Relaxed surfaces of CuGePS (Pca21)

Miller indices refer to the conventional cell with roughly a = 6.5 Å, b = 7.5 Å, c = 6.2 Å. A slab's termination, or an adsorbate's site, needn't be the most stable one. Unless it was free, the lattice is the bulk crystal's, which may come from another functional.

A (010) slab (8 Cu, 8 Ge, 8 P and 8 S atoms), relaxed in r2SCAN:
32
Lattice="6.1819 0 0 0 6.4753 0 0 0 27.2993" pbc="T T F"
S 2.394 0.451 6.997
S 5.485 2.787 6.997
Cu 0.259 0.814 7.515
Cu 3.35 2.424 7.515
Ge 6.068 3.718 8.919
P 2.262 3.758 8.875
Ge 2.977 5.995 8.919
P 5.353 5.955 8.875
P 2.267 0.511 10.934
Ge 6.079 0.493 10.869
Ge 2.988 2.744 10.869
P 5.358 2.727 10.934
S 2.353 3.742 12.75
Cu 0.062 3.803 12.657
Cu 3.153 5.909 12.657
S 5.444 5.97 12.75
S 2.353 0.505 14.549
S 5.444 2.733 14.549
Cu 0.062 0.566 14.642
Cu 3.153 2.672 14.642
P 2.267 3.749 16.365
Ge 6.079 3.731 16.431
Ge 2.988 5.982 16.431
P 5.358 5.964 16.365
P 2.262 0.52 18.424
Ge 6.068 0.481 18.38
P 5.353 2.717 18.424
Ge 2.977 2.757 18.38
Cu 0.259 4.052 19.784
Cu 3.35 5.661 19.784
S 2.394 3.688 20.302
S 5.485 6.025 20.302
